Relaxed structures from a DFT study of interstitial H in amorphous In-Ga-Zn oxide (In:Ga:Zn = 1:1:4)

They can include metastable forms and reference structures, such as a clean host or a free molecule. Learned potentials proposed many of the starting structures, and made any amorphous part.

A periodic cell (Ga12HIn12O84Zn48, charge -1), relaxed in r2SCAN:
157
Lattice="12.5209 0 0 0 12.5209 0 0 0 12.5209" pbc="T T T"
Zn 11.209 2.078 0.188
O 5.952 4.611 0.164
Zn 11.924 8.071 0.226
Zn 7.683 10.629 0.19
Ga 7.374 7.665 0.29
O 8.651 8.992 0.354
O 3.063 3.649 0.457
In 9.884 5.3 0.593
O 5.094 0.939 0.667
O 5.764 8.471 0.668
Ga 3.555 1.876 0.76
O 8.417 3.876 0.963
In 2.092 9.467 1.015
O 0.376 2.7 1.119
In 1.009 0.513 1.295
O 0.792 5.468 1.28
O 8.181 6.524 1.549
In 9.242 0.051 1.888
O 10.929 11.321 1.938
Zn 6.26 0.424 2.05
O 10.42 1.785 1.982
O 12.46 8.637 1.974
O 1.875 11.244 2.011
O 7.449 11.34 1.966
In 6.68 4.863 2.098
Ga 12.426 4.178 2.228
O 2.744 1.341 2.348
O 2.922 8.057 2.28
Zn 1.337 6.93 2.426
O 10.72 4.865 2.514
In 4.943 8.403 2.643
Zn 8.935 2.958 2.667
O 7.83 1.291 2.909
Zn 8.643 7.732 2.936
Ga 11.393 9.845 2.866
O 5.448 6.363 3.15
O 5.126 3.577 3.215
Zn 3.276 11.795 3.233
O 9.721 9.245 3.544
Zn 7.875 10.244 3.487
O 4.985 0.282 3.622
O 0.355 0.645 3.572
O 6.888 8.586 3.554
O 8.043 4.434 3.706
Zn 11.363 1.793 3.793
Zn 1.8 2.083 3.815
O 0.369 3.4 3.852
O 0.599 6.575 4.144
O 4.377 10.085 4.135
Ga 4.969 2.041 4.168
Zn 4.386 5.117 4.191
Zn 9.796 5.315 4.209
O 12.32 10.155 4.442
Zn 8.226 0.955 4.818
O 9.809 2.202 4.771
Zn 6.681 7.068 4.773
O 8.837 6.975 4.875
Zn 5.618 11.402 4.926
O 7.551 11.42 4.942
Ga 0.503 11.814 4.854
Zn 0.38 8.302 4.985
O 2.348 11.744 5.118
O 3.325 2.113 5.219
O 6.413 2.17 5.35
Zn 7.06 4.002 5.322
In 0.485 4.89 5.343
O 2.825 4.946 5.334
Zn 9.971 8.706 5.421
O 5.759 5.481 5.702
Zn 3.128 9.917 5.707
O 10.932 4.91 5.814
O 1.986 8.429 6.065
O 12.067 0.07 6.269
O 11.46 7.918 6.285
Zn 3.264 0.398 6.401
Zn 9.944 3.267 6.367
Ga 2.821 3.428 6.447
Zn 2.622 6.652 6.383
O 5.164 0.007 6.65
Zn 8.381 6.321 6.714
O 8.213 0.608 6.809
O 0.985 3.186 6.753
O 8.279 4.395 6.769
Zn 8.091 11.108 6.799
O 9.835 10.118 6.901
Ga 6.481 1.264 7.007
O 6.866 7.613 6.968
O 0.94 5.941 7.272
Ga 5.587 6.305 7.364
Ga 11.403 11.168 7.358
Zn 0.43 1.413 7.506
In 11.263 6.254 7.511
O 0.457 10.31 7.524
O 3.981 7.034 7.637
O 3.547 10.417 7.657
Zn 0.789 8.423 7.824
O 2.274 0.753 8.021
O 6.723 10.609 8.081
O 9.841 2.617 8.191
O 3.314 3.743 8.159
Zn 9.545 0.717 8.334
O 6.32 2.503 8.284
O 9.329 6.775 8.321
Zn 1.906 11.275 8.38
Zn 5.007 11.503 8.431
Zn 7.978 3.426 8.468
Zn 10.066 8.753 8.461
Zn 3.733 8.704 8.635
Zn 6.892 8.727 8.595
In 1.263 4.495 8.825
O 6.176 5.496 8.924
O 10.846 11.928 8.915
H 12.33 1.498 9.024
Zn 5.109 3.826 8.989
O 11.617 4.888 9.059
O 11.737 7.891 9.068
O 1.986 8.451 9.419
O 8.144 0.212 9.563
Zn 8.21 6.021 9.718
O 8.614 9.195 9.669
O 5.321 8.592 9.812
Zn 7.708 10.926 9.814
In 2.986 1.752 9.922
O 4.345 0.049 9.988
In 10.508 3.467 10.042
Zn 12.188 0.179 10.218
O 1.233 11.385 10.21
O 1.352 2.997 10.278
O 8.485 4.167 10.257
Zn 11.84 6.43 10.431
Zn 5.531 6.744 10.479
Zn 0.621 9.508 10.492
O 1.107 5.683 10.65
O 4.517 3.066 10.651
Zn 2.352 7.166 10.892
O 10.359 1.639 10.971
Ga 8.742 0.801 11.162
O 3.913 6.073 11.174
O 7.341 6.872 11.177
Zn 9.655 8.69 11.246
O 6.439 11.055 11.334
Zn 2.897 11.709 11.281
Zn 5.746 0.482 11.37
O 11.381 9.617 11.5
Zn 5.171 9.552 11.578
O 7.277 1.628 11.799
Zn 7.359 3.518 11.854
Ga 4.317 4.44 11.907
O 10.591 6.906 11.888
O 2.488 0.954 12.031
O 11.26 4.088 11.965
In 1.09 4.102 12.11
O 1.227 8.293 12.052
O 3.489 10.177 12.167
O 12.182 0.246 12.257
O 9.203 11.976 12.36
Zn 11.055 11.206 12.461

A periodic cell (Ga12HIn12O84Zn48, charge -1), relaxed in HSE06:
157
Lattice="12.5209 0 0 0 12.5209 0 0 0 12.5209" pbc="T T T"
Zn 11.216 2.083 0.188
O 5.947 4.589 0.178
Zn 11.929 8.09 0.234
Zn 7.693 10.63 0.202
Ga 7.379 7.661 0.277
O 8.648 8.987 0.33
O 3.067 3.645 0.444
In 9.9 5.304 0.597
O 5.101 0.954 0.669
O 5.777 8.472 0.674
Ga 3.561 1.879 0.763
O 8.427 3.9 0.953
In 2.119 9.47 1.022
O 0.377 2.708 1.111
In 1.028 0.519 1.285
O 0.816 5.463 1.282
O 8.179 6.53 1.542
In 9.242 0.053 1.883
O 10.411 1.784 1.975
O 12.446 8.634 1.992
O 1.883 11.248 1.991
O 7.46 11.343 1.97
O 10.901 11.31 1.956
Zn 6.256 0.418 2.059
In 6.684 4.877 2.091
Ga 12.435 4.186 2.22
O 2.733 1.352 2.337
O 2.933 8.065 2.281
Zn 1.328 6.94 2.433
O 10.735 4.883 2.504
Zn 8.914 2.948 2.64
In 4.949 8.389 2.632
O 7.84 1.278 2.903
Zn 8.625 7.732 2.942
Ga 11.384 9.842 2.878
O 5.453 6.363 3.138
O 5.134 3.574 3.223
Zn 3.269 11.769 3.25
O 9.712 9.242 3.549
Zn 7.871 10.245 3.492
O 4.972 0.289 3.62
O 0.354 0.642 3.568
O 6.872 8.591 3.555
O 8.041 4.426 3.684
Zn 11.363 1.806 3.771
Zn 1.791 2.081 3.812
O 0.366 3.409 3.842
O 4.369 10.083 4.14
Ga 4.96 2.042 4.172
Zn 4.388 5.114 4.181
Zn 9.794 5.302 4.204
O 0.607 6.574 4.158
O 12.313 10.158 4.446
Zn 8.231 0.959 4.82
O 9.818 2.186 4.779
Zn 6.679 7.077 4.779
Ga 0.496 11.817 4.848
O 8.825 6.963 4.864
Zn 5.608 11.412 4.927
O 7.541 11.42 4.944
Zn 0.367 8.296 5.013
O 2.336 11.743 5.125
O 3.321 2.122 5.221
O 6.409 2.165 5.343
Zn 7.052 4.002 5.3
In 0.476 4.887 5.337
O 2.818 4.952 5.319
Zn 9.964 8.703 5.42
O 5.76 5.488 5.693
Zn 3.116 9.912 5.717
O 10.933 4.91 5.816
O 1.968 8.43 6.089
O 12.077 0.059 6.272
O 11.434 7.9 6.294
Zn 3.257 0.409 6.4
Zn 9.941 3.266 6.366
Ga 2.804 3.444 6.433
Zn 2.604 6.647 6.39
O 5.158 0.016 6.653
O 0.978 3.179 6.73
O 8.27 4.383 6.749
Zn 8.384 6.306 6.708
O 8.203 0.608 6.813
Zn 8.089 11.114 6.797
O 9.838 10.123 6.9
Ga 6.477 1.268 6.996
O 6.874 7.606 6.965
O 0.933 5.911 7.27
Ga 5.587 6.31 7.351
Ga 11.402 11.171 7.359
Zn 0.438 1.411 7.506
In 11.272 6.236 7.519
O 3.991 7.056 7.603
O 0.44 10.306 7.56
O 3.541 10.42 7.664
Zn 0.782 8.424 7.854
O 2.282 0.761 8.032
O 3.298 3.782 8.133
O 6.725 10.613 8.085
O 9.838 2.627 8.196
Zn 9.542 0.728 8.339
O 6.315 2.504 8.27
O 9.334 6.748 8.31
Zn 10.065 8.727 8.436
Zn 1.9 11.282 8.382
Zn 5.002 11.507 8.426
Zn 7.975 3.425 8.457
Zn 3.725 8.7 8.632
Zn 6.887 8.732 8.588
In 1.262 4.487 8.831
O 6.159 5.497 8.908
O 10.863 11.954 8.903
H 12.336 1.529 9.037
Zn 5.091 3.819 8.966
O 11.623 4.868 9.061
O 11.729 7.857 9.062
O 1.988 8.444 9.439
O 8.163 0.197 9.574
Zn 8.203 6.016 9.716
O 8.627 9.183 9.658
O 5.318 8.592 9.808
Zn 7.711 10.915 9.815
In 2.989 1.746 9.943
O 4.346 0.055 9.995
In 10.498 3.468 10.045
Zn 12.201 0.181 10.219
O 8.485 4.166 10.246
O 1.248 11.392 10.221
O 1.377 3.003 10.282
Zn 11.838 6.407 10.436
Zn 5.523 6.742 10.46
Zn 0.649 9.523 10.521
O 4.502 3.08 10.635
O 1.111 5.668 10.653
Zn 2.343 7.156 10.913
O 10.356 1.652 10.979
Ga 8.75 0.799 11.165
O 3.919 6.078 11.196
O 7.33 6.864 11.172
Zn 9.674 8.695 11.24
O 6.451 11.049 11.339
Zn 2.915 11.71 11.282
Zn 5.758 0.476 11.38
O 11.394 9.627 11.509
Zn 5.179 9.551 11.582
O 7.289 1.628 11.791
Zn 7.367 3.517 11.857
Ga 4.321 4.44 11.906
O 10.604 6.903 11.902
O 2.498 0.954 12.037
O 11.26 4.099 11.957
In 1.096 4.1 12.112
O 1.239 8.305 12.078
O 3.498 10.178 12.174
O 12.19 0.246 12.271
O 9.207 11.983 12.368
Zn 11.057 11.212 12.483

A periodic cell (Ga12HIn12O84Zn48, charge +1), relaxed in r2SCAN:
157
Lattice="12.5209 0 0 0 12.5209 0 0 0 12.5209" pbc="T T T"
O 5.889 4.271 0.195
Zn 11.964 8.063 0.156
Zn 7.713 10.627 0.201
Zn 11.195 2.077 0.276
Ga 7.431 7.664 0.297
O 8.694 8.998 0.274
O 2.985 3.724 0.425
H 5.892 2.057 0.505
In 9.894 5.326 0.612
O 5.306 1.31 0.728
O 5.817 8.463 0.658
Ga 3.522 2.007 0.8
O 8.438 3.841 0.868
In 2.128 9.436 1.009
O 0.389 2.676 1.146
O 0.742 5.459 1.266
In 1.066 0.476 1.355
O 8.213 6.514 1.562
O 12.456 8.562 1.939
O 10.975 11.258 1.94
O 10.425 1.734 2.044
O 7.443 11.267 1.997
In 9.289 12.482 1.998
In 6.667 4.815 2.053
O 1.882 11.179 2.083
Zn 6.289 0.301 2.2
Ga 12.421 4.163 2.244
O 2.919 8.036 2.304
O 2.809 1.352 2.35
Zn 1.32 6.905 2.406
O 10.696 4.79 2.515
Zn 8.924 2.9 2.57
In 4.95 8.326 2.603
Ga 11.364 9.733 2.805
O 7.857 1.225 2.936
Zn 8.652 7.679 3.037
O 5.414 6.27 3.082
O 5.025 3.492 3.172
Zn 3.322 11.581 3.303
O 0.376 0.615 3.499
O 6.846 8.528 3.545
O 4.963 0.204 3.63
O 7.986 4.269 3.623
O 9.698 9.257 3.607
Zn 7.798 10.184 3.561
Zn 11.376 1.77 3.842
Zn 1.806 2.057 3.803
O 0.36 3.351 3.86
O 0.607 6.527 4.141
Ga 4.895 1.983 4.163
Zn 4.326 5.041 4.158
Zn 9.73 5.21 4.176
O 4.399 10.022 4.212
O 12.217 10.052 4.454
Zn 6.636 6.949 4.706
Ga 0.52 11.712 4.686
O 8.678 6.749 4.764
Zn 8.237 0.974 4.87
O 9.85 2.126 4.875
Zn 0.335 8.185 5.026
Zn 5.628 11.358 5.009
O 7.574 11.41 5.005
O 2.324 11.626 5.116
O 3.268 2.03 5.243
O 6.35 2.143 5.337
Zn 7.012 3.981 5.27
In 0.457 4.841 5.334
O 2.783 4.875 5.365
Zn 10.307 9.293 5.454
O 5.675 5.424 5.663
Zn 3.127 9.818 5.746
O 10.911 4.914 5.795
O 12.121 12.486 6.08
O 1.887 8.416 6.165
O 11.357 7.998 6.345
Zn 3.199 0.307 6.404
Zn 9.887 3.316 6.376
Zn 2.565 6.603 6.434
Ga 2.763 3.354 6.458
Zn 8.405 6.367 6.646
O 8.208 4.415 6.712
O 5.125 12.515 6.663
O 0.908 3.112 6.787
O 8.165 0.67 6.887
O 6.833 7.574 6.944
Zn 8.116 11.2 6.886
Ga 6.412 1.3 7.006
O 9.959 10.4 7.092
O 0.898 5.848 7.254
Ga 5.569 6.259 7.322
Zn 0.374 1.325 7.351
In 11.258 6.231 7.49
Ga 11.529 11.401 7.477
O 3.972 7.023 7.61
O 3.519 10.385 7.675
Zn 0.783 8.407 7.892
O 2.181 0.706 8.013
O 0.313 10.302 8.011
O 6.747 10.618 8.121
O 9.774 2.764 8.228
O 3.203 3.594 8.207
Zn 9.603 0.89 8.286
O 9.338 6.761 8.266
O 6.296 2.465 8.357
Zn 7.877 3.582 8.448
Zn 10.156 8.724 8.402
Zn 5.003 11.446 8.398
Zn 6.9 8.694 8.52
Zn 1.943 11.257 8.488
O 11.593 0.408 8.604
Zn 3.754 8.659 8.65
In 1.142 4.312 8.789
O 6.108 5.427 8.887
Zn 5.03 3.792 8.985
O 11.597 4.863 9.067
O 11.77 7.783 9.066
O 2.018 8.451 9.459
O 8.65 9.066 9.606
O 8.866 12.274 9.598
Zn 8.332 6.165 9.764
O 5.364 8.588 9.805
Zn 7.737 10.793 9.846
O 4.344 0.033 9.941
In 2.926 1.706 9.881
In 10.453 3.51 10.095
O 1.009 2.617 10.193
O 8.476 4.267 10.229
O 1.346 11.503 10.338
Zn 12.484 0.522 10.421
Zn 11.906 6.36 10.427
Zn 5.572 6.716 10.408
Zn 0.669 9.598 10.471
O 4.38 3.051 10.639
O 1.194 5.512 10.598
Zn 2.35 7.107 10.869
O 10.432 1.679 11.027
Zn 5.836 0.47 11.087
Ga 8.882 0.714 11.136
O 3.97 6.121 11.22
O 7.327 6.75 11.244
Zn 9.726 8.677 11.193
O 6.477 11.08 11.318
O 7.32 1.613 11.411
O 11.424 9.655 11.446
Zn 3.009 11.702 11.363
Zn 5.213 9.509 11.575
Zn 7.432 3.543 11.734
O 10.625 6.893 11.846
Ga 4.278 4.459 11.876
O 11.266 4.108 11.993
O 1.272 8.292 12.025
O 2.614 0.962 12.087
In 1.004 4.038 12.107
O 3.624 10.23 12.316
O 12.22 0.262 12.35
Zn 11.085 11.215 12.455
O 9.221 12.003 12.462

A periodic cell (Ga12HIn12O84Zn48, charge +1), relaxed in HSE06:
157
Lattice="12.5209 0 0 0 12.5209 0 0 0 12.5209" pbc="T T T"
O 5.897 4.418 0.179
Zn 11.959 8.105 0.166
O 8.691 8.995 0.238
Zn 7.718 10.627 0.21
H 6 1.766 0.326
Zn 11.202 2.089 0.281
Ga 7.444 7.655 0.274
O 3.002 3.72 0.414
In 9.905 5.332 0.62
O 5.831 8.449 0.649
O 5.311 1.28 0.815
Ga 3.572 2.013 0.797
O 8.444 3.862 0.854
In 2.18 9.444 0.986
O 0.385 2.695 1.146
In 1.096 0.491 1.341
O 0.781 5.458 1.292
O 8.22 6.521 1.547
O 10.955 11.247 1.941
O 10.412 1.73 2.038
O 12.424 8.546 1.967
O 1.913 11.189 2.031
O 7.458 11.265 2.001
In 9.29 12.475 1.998
In 6.659 4.83 2.054
Zn 6.289 0.285 2.24
Ga 12.431 4.178 2.249
O 2.797 1.379 2.326
O 2.931 8.051 2.29
Zn 1.295 6.941 2.43
Zn 8.888 2.881 2.528
O 10.711 4.811 2.508
In 4.96 8.295 2.576
Ga 11.349 9.732 2.812
O 7.879 1.197 2.952
Zn 8.64 7.675 3.041
O 5.409 6.266 3.082
O 5.017 3.49 3.192
Zn 3.315 11.546 3.316
O 0.378 0.606 3.494
O 6.83 8.525 3.535
O 4.94 0.207 3.647
O 7.975 4.249 3.597
O 9.688 9.257 3.613
Zn 7.79 10.176 3.562
Zn 11.379 1.786 3.813
Zn 1.803 2.056 3.794
O 0.362 3.361 3.86
Ga 4.881 1.982 4.174
Zn 4.322 5.035 4.166
Zn 9.723 5.186 4.167
O 0.612 6.537 4.177
O 4.388 10.011 4.226
O 12.194 10.065 4.463
O 8.658 6.716 4.743
Zn 6.629 6.957 4.712
Ga 0.51 11.72 4.696
Zn 8.258 0.986 4.88
O 9.88 2.113 4.895
Zn 5.614 11.358 5.013
O 7.558 11.399 5.001
Zn 0.287 8.178 5.078
O 2.31 11.615 5.117
O 3.253 2.034 5.251
O 6.335 2.144 5.341
Zn 7.003 3.98 5.251
In 0.45 4.838 5.337
O 2.77 4.869 5.371
Zn 10.311 9.349 5.454
O 5.675 5.425 5.66
O 10.915 4.921 5.8
Zn 3.109 9.803 5.751
O 12.152 12.476 6.116
O 1.848 8.419 6.193
Zn 3.191 0.306 6.401
Zn 9.901 3.313 6.383
Zn 2.539 6.601 6.436
O 11.285 8.008 6.382
Ga 2.741 3.355 6.462
Zn 8.416 6.342 6.631
O 8.205 4.39 6.695
O 5.121 12.519 6.664
O 0.896 3.109 6.798
O 8.164 0.68 6.882
O 6.851 7.562 6.935
Zn 8.112 11.214 6.868
Ga 6.411 1.298 6.999
O 9.968 10.445 7.087
O 0.889 5.82 7.26
Ga 5.568 6.27 7.308
Zn 0.378 1.321 7.382
In 11.268 6.208 7.506
Ga 11.54 11.405 7.505
O 3.98 7.053 7.552
O 3.509 10.378 7.672
Zn 0.789 8.409 7.935
O 2.187 0.706 8.022
O 0.293 10.299 8.087
O 6.765 10.61 8.111
O 9.785 2.768 8.239
O 3.19 3.593 8.206
Zn 9.597 0.896 8.317
O 9.344 6.719 8.255
Zn 10.187 8.687 8.343
O 6.29 2.449 8.36
Zn 7.884 3.548 8.426
Zn 5.012 11.417 8.361
Zn 6.917 8.694 8.507
Zn 1.948 11.26 8.5
O 11.571 0.399 8.638
Zn 3.751 8.649 8.646
In 1.134 4.29 8.801
O 6.089 5.438 8.871
Zn 5.029 3.793 8.969
O 11.601 4.834 9.077
O 11.778 7.736 9.067
O 2.028 8.456 9.482
O 8.709 9.077 9.563
O 8.659 12.436 9.624
Zn 8.304 6.125 9.732
O 5.373 8.584 9.779
Zn 7.8 10.78 9.819
O 4.353 0.035 9.9
In 2.956 1.721 9.886
In 10.43 3.519 10.11
O 1.026 2.583 10.183
O 8.447 4.239 10.22
Zn 0.047 0.545 10.428
Zn 11.898 6.325 10.445
Zn 5.565 6.72 10.406
O 1.381 11.514 10.356
Zn 0.68 9.623 10.486
O 4.385 3.081 10.637
O 1.198 5.483 10.605
Zn 2.326 7.105 10.884
Zn 5.897 0.401 10.953
O 10.355 1.725 11.077
Ga 8.818 0.769 11.205
O 3.957 6.137 11.208
O 7.337 6.791 11.199
Zn 9.743 8.672 11.175
O 6.515 11.048 11.288
Zn 3.051 11.723 11.367
O 11.429 9.679 11.451
O 7.229 1.621 11.551
Zn 5.24 9.498 11.557
Zn 7.392 3.585 11.75
Ga 4.276 4.486 11.877
O 10.64 6.896 11.866
O 11.279 4.137 11.983
O 1.27 8.313 12.044
O 2.654 0.981 12.074
In 1.018 4.053 12.134
O 3.647 10.22 12.279
O 12.236 0.287 12.352
Zn 11.088 11.245 12.457
O 9.215 12.018 12.466

A periodic cell (Ga12HIn12O84Zn48, charge +1), relaxed in r2SCAN:
157
Lattice="12.5209 0 0 0 12.5209 0 0 0 12.5209" pbc="T T T"
Zn 11.105 11.207 0.02
Zn 11.944 7.976 0.182
Zn 7.701 10.633 0.24
Zn 11.201 2.028 0.273
O 5.846 4.418 0.252
Ga 7.383 7.649 0.292
O 8.652 8.978 0.326
O 2.995 3.674 0.43
O 5.436 1.322 0.591
In 9.789 5.232 0.592
Ga 3.682 1.961 0.735
O 5.783 8.453 0.674
O 8.314 3.728 0.951
In 2.086 9.427 1.002
O 0.382 2.68 1.131
O 0.714 5.461 1.244
In 1.153 0.523 1.296
O 8.178 6.478 1.542
O 12.451 8.579 1.92
In 9.273 0.008 2.012
O 1.945 11.213 2.027
O 7.434 11.315 2.011
O 10.943 11.281 1.994
Zn 6.274 0.391 2.104
O 10.431 1.761 2.056
In 6.641 4.868 2.128
Ga 12.387 4.166 2.222
O 2.899 1.387 2.311
O 2.903 8.04 2.298
Zn 1.318 6.893 2.398
O 10.653 4.79 2.502
In 4.929 8.37 2.631
Zn 8.96 2.949 2.707
Ga 11.382 9.753 2.84
O 7.846 1.275 2.951
Zn 8.627 7.689 2.957
O 5.402 6.336 3.149
O 5.102 3.544 3.239
Zn 3.36 11.634 3.265
O 0.442 0.651 3.444
O 6.88 8.547 3.54
Zn 7.845 10.214 3.546
O 5.007 0.227 3.614
O 9.707 9.227 3.558
Zn 1.85 2.109 3.726
O 8.035 4.422 3.696
O 0.372 3.375 3.835
Zn 11.41 1.745 3.851
O 0.592 6.537 4.132
Ga 4.928 1.994 4.165
Zn 4.328 5.081 4.195
Zn 9.783 5.304 4.213
O 4.425 10.031 4.183
O 12.387 10.059 4.363
Ga 0.581 11.733 4.616
Zn 6.624 7.061 4.782
Zn 8.24 0.956 4.873
O 9.851 2.151 4.854
O 8.855 6.979 4.862
Zn 0.407 8.25 4.973
Zn 5.649 11.385 4.978
O 7.589 11.415 5.004
O 2.378 11.657 5.093
O 3.289 2.05 5.222
O 6.386 2.136 5.345
Zn 7.002 3.977 5.271
In 0.467 4.849 5.325
O 2.788 4.879 5.378
Zn 10.023 8.693 5.405
O 5.708 5.447 5.667
Zn 3.144 9.849 5.731
O 10.919 4.91 5.813
O 12.098 12.508 5.967
O 1.95 8.408 6.142
O 11.483 7.979 6.33
Zn 3.22 0.333 6.399
Zn 9.887 3.302 6.398
Zn 2.575 6.603 6.445
Ga 2.751 3.341 6.455
O 5.143 -0.001 6.663
O 8.222 4.412 6.704
Zn 8.363 6.318 6.668
O 0.898 3.1 6.77
O 8.185 0.644 6.899
O 6.808 7.562 6.922
Zn 8.155 11.163 6.871
Ga 6.438 1.294 7.017
O 9.937 10.283 7.036
Zn 0.372 1.288 7.299
O 0.919 5.832 7.265
Ga 5.548 6.222 7.339
Ga 11.493 11.346 7.302
In 11.305 6.246 7.495
O 3.968 6.995 7.651
O 3.536 10.384 7.676
Zn 0.779 8.441 7.849
O 0.342 10.327 7.831
O 2.178 0.706 8.002
O 6.759 10.629 8.127
O 3.192 3.577 8.205
O 9.394 6.852 8.172
Zn 9.607 0.857 8.286
O 6.302 2.49 8.332
O 9.691 2.759 8.274
Zn 10.181 8.798 8.405
Zn 1.922 11.253 8.449
Zn 5.001 11.47 8.406
O 11.575 0.349 8.503
Zn 7.824 3.667 8.463
Zn 6.818 8.719 8.47
Zn 3.739 8.66 8.65
In 1.152 4.317 8.798
O 6.109 5.36 8.865
Zn 5.002 3.75 9.001
O 11.586 4.87 9.071
O 11.774 7.836 9.098
O 1.997 8.446 9.437
O 9.009 12.109 9.586
O 8.631 8.955 9.66
Zn 8.524 6.611 9.817
O 5.363 8.54 9.798
In 2.912 1.699 9.896
Zn 7.733 10.748 9.86
O 4.333 0.021 9.951
In 10.502 3.463 10.088
O 8.607 4.541 10.139
O 1.023 2.666 10.205
O 1.288 11.451 10.297
Zn 12.366 0.379 10.376
Zn 11.897 6.376 10.433
Zn 5.595 6.648 10.369
Zn 0.656 9.539 10.494
O 1.167 5.518 10.615
O 4.373 3.053 10.67
H 7.987 4.5 10.883
Zn 2.344 7.104 10.853
O 10.493 1.605 10.969
Ga 8.933 0.632 11.072
Zn 5.778 0.405 11.233
O 7.37 1.546 11.161
O 3.962 6.121 11.177
O 7.332 6.708 11.252
Zn 9.743 8.745 11.277
O 6.476 11.021 11.329
Zn 2.971 11.671 11.314
O 11.43 9.655 11.509
Zn 5.188 9.47 11.568
O 10.566 6.853 11.839
Ga 4.249 4.483 11.896
O 11.191 4.049 12.014
O 1.239 8.243 12.024
O 2.639 0.937 12.072
In 1.027 4.015 12.106
O 3.551 10.155 12.22
O 12.242 0.241 12.348
Zn 6.873 2.8 12.483
O 9.223 12.003 12.48

A periodic cell (Ga12HIn12O84Zn48, charge +1), relaxed in HSE06:
157
Lattice="12.5209 0 0 0 12.5209 0 0 0 12.5209" pbc="T T T"
Zn 11.106 11.212 0.039
Zn 11.948 8 0.192
Zn 7.71 10.63 0.248
Zn 11.208 2.035 0.269
O 5.834 4.411 0.27
Ga 7.381 7.637 0.271
O 8.641 8.967 0.306
O 2.997 3.668 0.413
O 5.431 1.321 0.598
In 9.797 5.232 0.594
Ga 3.682 1.963 0.737
O 5.79 8.445 0.671
O 8.316 3.744 0.935
In 2.123 9.433 1
O 0.38 2.692 1.123
In 1.163 0.527 1.296
O 0.741 5.457 1.254
O 8.175 6.475 1.525
O 12.433 8.57 1.942
In 9.272 0.011 2.002
O 10.422 1.759 2.047
O 1.961 11.218 2.002
O 7.444 11.32 2.012
O 10.916 11.271 2.008
Zn 6.271 0.388 2.114
In 6.643 4.875 2.122
Ga 12.394 4.174 2.215
O 2.881 1.404 2.301
O 2.916 8.05 2.293
Zn 1.303 6.912 2.411
O 10.665 4.807 2.49
In 4.937 8.351 2.615
Zn 8.939 2.938 2.676
O 7.857 1.26 2.947
Zn 8.607 7.695 2.937
Ga 11.376 9.752 2.851
O 5.407 6.334 3.137
O 5.108 3.538 3.251
Zn 3.353 11.604 3.283
O 0.44 0.644 3.446
O 6.867 8.552 3.53
Zn 7.84 10.216 3.547
O 4.992 0.234 3.612
O 9.7 9.217 3.555
Zn 1.841 2.106 3.73
O 8.03 4.409 3.675
Zn 11.408 1.758 3.826
O 0.369 3.385 3.829
Ga 4.918 1.993 4.175
Zn 4.332 5.076 4.189
Zn 9.778 5.285 4.204
O 0.611 6.543 4.157
O 4.422 10.027 4.194
O 12.387 10.065 4.361
Ga 0.575 11.735 4.625
O 8.833 6.958 4.84
Zn 6.627 7.067 4.777
Zn 8.249 0.958 4.877
O 9.864 2.133 4.866
Zn 0.392 8.255 5.003
Zn 5.641 11.396 4.981
O 7.58 11.411 5.006
O 2.37 11.657 5.101
O 3.284 2.058 5.229
O 6.382 2.131 5.342
Zn 6.996 3.974 5.254
In 0.459 4.849 5.321
O 2.782 4.881 5.367
Zn 10.002 8.639 5.381
O 5.713 5.453 5.656
Zn 3.138 9.846 5.746
O 10.921 4.914 5.812
O 12.118 12.49 5.993
O 1.929 8.419 6.168
O 11.451 7.969 6.336
Zn 3.218 0.34 6.402
Zn 9.892 3.301 6.399
Ga 2.734 3.355 6.449
Zn 2.555 6.604 6.439
O 5.142 0.008 6.669
O 8.218 4.396 6.688
Zn 8.363 6.299 6.662
O 0.893 3.097 6.762
O 8.181 0.646 6.904
O 6.818 7.556 6.914
Zn 8.16 11.17 6.869
Ga 6.44 1.296 7.011
O 9.942 10.301 7.056
Zn 0.382 1.285 7.312
O 0.914 5.811 7.263
Ga 5.544 6.233 7.32
Ga 11.496 11.344 7.322
In 11.314 6.234 7.502
O 3.976 7.03 7.596
O 3.532 10.392 7.687
Zn 0.78 8.443 7.882
O 0.323 10.324 7.893
O 2.188 0.713 8.016
O 6.764 10.632 8.13
O 3.18 3.603 8.189
O 9.402 6.834 8.153
Zn 9.608 0.86 8.295
O 6.3 2.494 8.319
O 9.696 2.76 8.281
Zn 10.189 8.781 8.379
Zn 5.001 11.474 8.406
O 11.577 0.349 8.514
Zn 7.83 3.654 8.451
Zn 6.804 8.726 8.453
Zn 1.917 11.263 8.459
Zn 3.728 8.656 8.648
In 1.157 4.315 8.806
O 6.081 5.372 8.846
Zn 4.994 3.749 8.98
O 11.595 4.849 9.069
O 11.77 7.803 9.091
O 2.001 8.44 9.46
O 9.004 12.121 9.597
O 8.647 8.934 9.653
Zn 8.52 6.616 9.797
O 5.36 8.54 9.787
In 2.922 1.703 9.915
Zn 7.756 10.733 9.851
O 4.338 0.032 9.959
In 10.494 3.466 10.09
O 8.607 4.544 10.122
O 1.056 2.681 10.209
O 1.3 11.458 10.313
Zn 12.371 0.367 10.385
Zn 11.888 6.354 10.437
Zn 5.581 6.649 10.355
Zn 0.672 9.553 10.514
O 1.164 5.509 10.622
O 4.37 3.068 10.657
H 7.995 4.522 10.866
Zn 2.333 7.097 10.878
O 10.488 1.618 10.973
Ga 8.936 0.637 11.08
Zn 5.793 0.396 11.24
O 7.375 1.544 11.174
O 3.962 6.122 11.191
O 7.324 6.703 11.234
Zn 9.756 8.739 11.277
O 6.498 11.014 11.325
Zn 2.985 11.679 11.318
O 11.435 9.662 11.52
Zn 5.202 9.475 11.565
Ga 4.252 4.484 11.895
O 10.578 6.851 11.856
O 11.187 4.062 12.004
O 1.248 8.263 12.048
O 2.646 0.941 12.075
In 1.035 4.02 12.111
O 3.565 10.159 12.216
O 12.249 0.243 12.362
Zn 6.869 2.804 12.483
O 9.227 12.01 12.483
